Relaxed point defects in GaRbO2 (I-42d)

Each is one defect in a periodic cell, named by the atoms that it adds and removes. Nearby atoms may have rearranged, and its site needn't be the most stable one. Unless it was free, the lattice is the bulk crystal's, which may come from another functional.

Mg in place of one Ga atom (Ga11MgO24Rb12, charge -1), relaxed in r2SCAN:
48
Lattice="-5.778 0 -7.7773 -2.889 8.667 -3.8886 8.667 2.889 -3.8886" pbc="T T T"
Ga -0.022 8.611 -13.584
O -4.245 9.278 -12.727
O 1.455 9.241 -12.646
O -1.393 7.985 -12.494
Ga -2.886 8.658 -11.652
Rb 0.073 5.762 -11.617
O -2.272 4.357 -10.722
O 3.53 4.42 -10.692
O -3.549 7.243 -10.652
O 3.504 10.133 -10.742
O 2.281 7.283 -10.616
Rb 0.039 2.89 -9.813
Ga -2.899 5.781 -9.72
Ga 2.93 5.805 -9.7
Rb -5.847 8.669 -9.739
Rb -0.024 8.662 -9.729
O 1.446 5.151 -8.769
O -4.323 5.129 -8.74
O -1.456 6.391 -8.743
O 4.317 6.496 -8.671
Rb 2.855 2.845 -7.845
Rb -2.841 2.859 -7.796
Ga -5.771 5.775 -7.776
Ga 0.018 5.786 -7.795
Ga 5.756 5.775 -7.771
Rb -2.895 8.692 -7.761
Rb 2.877 8.752 -7.842
O 5.083 4.277 -6.945
O 0.682 7.255 -6.909
O 0.588 1.459 -6.794
O -0.617 4.37 -6.788
O 5.158 10.011 -6.778
O 6.407 7.102 -6.675
Ga 5.753 2.918 -5.882
Ga 0.038 8.642 -5.858
Ga -0.018 2.911 -5.827
Rb -2.896 5.836 -5.813
Rb 2.897 5.791 -5.847
O 4.258 2.304 -4.966
O -1.482 2.29 -4.896
O 7.14 3.498 -4.882
O -1.349 8.033 -4.882
O 1.4 3.533 -4.827
Ga 2.877 2.907 -3.911
Mg -2.88 8.653 -3.889
Rb -0.054 5.764 -3.813
O 2.317 1.453 -2.932
Rb 0.03 2.814 -1.856

Mg in place of one Ga atom (Ga11MgO24Rb12, charge +1, atomic moments summing to 1.7 μB), loosely relaxed in r2SCAN:
48
Lattice="-5.778 0 -7.7773 -2.889 8.667 -3.8886 8.667 2.889 -3.8886" pbc="T T T"
O -0.526 10.031 -14.514
Ga 0.007 8.568 -13.537
O -4.248 9.282 -12.705
O 1.451 9.288 -12.632
O -1.411 7.994 -12.519
Rb 0.038 5.726 -11.64
Ga -2.889 8.656 -11.629
O -2.269 4.334 -10.694
O 3.455 4.426 -10.688
O -3.547 7.229 -10.66
O 2.261 7.274 -10.661
O 3.488 10.14 -10.743
Rb 0.013 2.89 -9.746
Ga -2.895 5.775 -9.726
Ga 2.903 5.855 -9.676
Rb -5.817 8.688 -9.736
Rb -0.026 8.652 -9.722
O 1.451 5.155 -8.773
O -4.325 5.137 -8.74
O -1.454 6.378 -8.741
O 4.331 6.493 -8.705
Rb -2.846 2.875 -7.778
Rb 2.835 2.869 -7.781
Ga -5.765 5.772 -7.79
Ga 0.011 5.779 -7.799
Ga 5.764 5.786 -7.779
Rb -2.895 8.687 -7.829
Rb 2.917 8.742 -7.795
O 5.084 4.314 -6.901
O 0.683 7.24 -6.9
O 0.596 1.452 -6.79
O -0.595 4.362 -6.786
O 6.421 7.133 -6.71
Ga 5.686 2.9 -5.908
Rb -2.879 5.814 -5.874
Ga 0.094 8.663 -5.892
Ga -0.02 2.892 -5.823
Rb 2.881 5.79 -5.822
O -1.487 2.285 -4.894
O 4.265 2.285 -4.916
O 7.153 3.394 -4.919
O -1.357 8.109 -4.917
O 1.396 3.513 -4.817
Ga 2.869 2.911 -3.891
Rb -0.03 5.778 -3.859
Mg -2.875 8.659 -3.888
O 2.294 1.434 -2.938
Rb 0.022 2.844 -1.916

Mg in place of one Ga atom (Ga11MgO24Rb12, charge +3), loosely relaxed in r2SCAN:
48
Lattice="-5.778 0 -7.7773 -2.889 8.667 -3.8886 8.667 2.889 -3.8886" pbc="T T T"
O -0.455 10.188 -14.516
Ga 0.064 8.583 -13.478
O -4.225 9.22 -12.776
O 1.534 9.273 -12.704
O -1.403 8.1 -12.552
Rb -0.045 5.789 -11.57
Ga -2.898 8.678 -11.628
O -3.523 7.241 -10.664
O 2.223 7.342 -10.658
O -2.313 4.348 -10.629
O 3.494 10.211 -10.638
O 2.963 2.741 -10.199
Rb 0.007 2.924 -9.706
Ga -2.895 5.813 -9.683
Rb -0.018 8.728 -9.659
Rb -5.796 8.771 -9.685
Ga 2.781 6.079 -9.538
O 4.523 6.023 -9.252
O 1.505 5.092 -8.808
O -1.396 6.391 -8.775
O -4.281 5.205 -8.635
Rb -2.85 2.824 -7.948
Ga 0.051 5.776 -7.824
Rb -2.866 8.683 -7.836
Rb 3.038 8.834 -7.782
Ga -5.734 5.874 -7.739
Rb 2.84 2.893 -7.47
O 0.8 7.287 -7.081
O 6.098 7.446 -7.1
O -0.545 4.313 -6.89
O 5.028 4.465 -6.814
O 0.523 1.434 -6.722
Rb -2.829 5.661 -6.024
Ga 0.118 8.628 -5.997
Ga 5.733 3.048 -5.862
Ga -0.007 2.935 -5.798
Rb 2.852 5.868 -5.699
O -1.304 7.993 -5.055
O 7.167 3.732 -4.963
O 4.372 2.369 -4.809
O 1.447 3.55 -4.84
O -1.359 2.357 -4.701
Mg -2.908 8.59 -4.369
Ga -2.935 2.904 -3.955
Ga 2.89 2.931 -3.871
Rb -0.029 5.867 -3.867
O 2.299 1.472 -2.918
Rb -0.057 3.065 -2.096

Mg in place of one Ga atom (Ga11MgO24Rb12, atomic moments summing to 0.9 μB), relaxed in r2SCAN:
48
Lattice="-5.778 0 -7.7773 -2.889 8.667 -3.8886 8.667 2.889 -3.8886" pbc="T T T"
O -0.583 10.017 -14.523
Ga -0.02 8.593 -13.542
O -4.247 9.26 -12.709
O 1.455 9.27 -12.639
O -1.397 7.986 -12.472
Rb 0.052 5.723 -11.653
Ga -2.893 8.653 -11.619
O 3.448 4.453 -10.757
O 3.495 10.145 -10.757
O -2.266 4.351 -10.717
O -3.57 7.237 -10.639
O 2.255 7.279 -10.646
Rb 0.015 2.874 -9.762
Ga -2.902 5.775 -9.721
Ga 2.887 5.827 -9.693
Rb -0.031 8.643 -9.708
Rb -5.852 8.69 -9.727
O 1.429 5.141 -8.782
O -4.329 5.121 -8.738
O -1.477 6.38 -8.721
O 4.318 6.469 -8.714
Rb 2.82 2.85 -7.798
Rb -2.84 2.861 -7.798
Ga -5.77 5.768 -7.788
Ga 0.008 5.78 -7.796
Ga 5.747 5.78 -7.77
Rb -2.886 8.695 -7.802
Rb 2.908 8.737 -7.826
O 5.066 4.302 -6.906
O 0.68 7.264 -6.935
O 0.58 1.448 -6.765
O -0.608 4.36 -6.788
O 6.387 7.109 -6.669
Ga 5.693 2.897 -5.906
Rb -2.888 5.803 -5.873
Ga 0.065 8.644 -5.876
Ga -0.025 2.908 -5.812
Rb 2.862 5.8 -5.822
O -1.493 2.291 -4.88
O 4.259 2.284 -4.934
O 7.174 3.399 -4.942
O -1.358 8.038 -4.908
O 1.39 3.525 -4.805
Ga 2.868 2.904 -3.895
Mg -2.868 8.629 -3.89
Rb -0.062 5.761 -3.818
O 2.308 1.453 -2.906
Rb 0.031 2.832 -1.903

Mg in place of one Ga atom (Ga11MgO24Rb12, charge +2, atomic moments summing to 0.9 μB), loosely relaxed in r2SCAN:
48
Lattice="-5.778 0 -7.7773 -2.889 8.667 -3.8886 8.667 2.889 -3.8886" pbc="T T T"
O -0.705 10.034 -14.447
Ga -0.049 8.611 -13.522
O -4.217 9.304 -12.689
O 1.464 9.269 -12.687
O -1.403 7.985 -12.45
Ga 2.875 8.716 -11.666
Rb -0.067 5.763 -11.607
Ga -2.884 8.646 -11.591
O 2.193 7.239 -10.74
O -2.323 4.311 -10.635
O -3.571 7.224 -10.635
O 3.469 10.102 -10.61
Rb -0.064 2.931 -9.678
Ga -2.911 5.781 -9.694
Rb -0.055 8.669 -9.7
Rb -5.755 8.698 -9.594
Ga 2.772 6.107 -9.508
O 4.475 6.248 -9.078
O 1.491 5.148 -8.732
O -4.32 5.184 -8.661
O -1.434 6.369 -8.74
Mg 5.44 11.354 -7.88
O -4.479 0.816 -7.849
Rb -2.787 2.983 -7.809
Ga 5.744 5.733 -7.782
Ga -0.022 5.753 -7.755
Rb -2.921 8.662 -7.819
Rb 2.912 8.791 -7.75
Rb 2.783 2.784 -7.723
O 4.978 4.293 -6.957
O -0.577 4.301 -6.81
O 0.597 7.173 -6.754
O 6.238 7.214 -6.839
O 0.566 1.407 -6.693
Ga 5.646 2.942 -5.889
Rb -2.856 5.736 -5.892
Ga 0.194 8.747 -5.942
Ga -0.009 2.889 -5.772
Rb 2.859 5.767 -5.705
O 4.247 2.289 -4.889
O 7.046 3.609 -4.928
O -1.419 2.282 -4.766
O 1.381 3.552 -4.775
O -1.337 8.32 -4.751
Ga 2.845 2.909 -3.88
Rb -0.057 5.782 -3.787
O 2.259 1.398 -2.972
Rb -0.037 2.938 -1.988
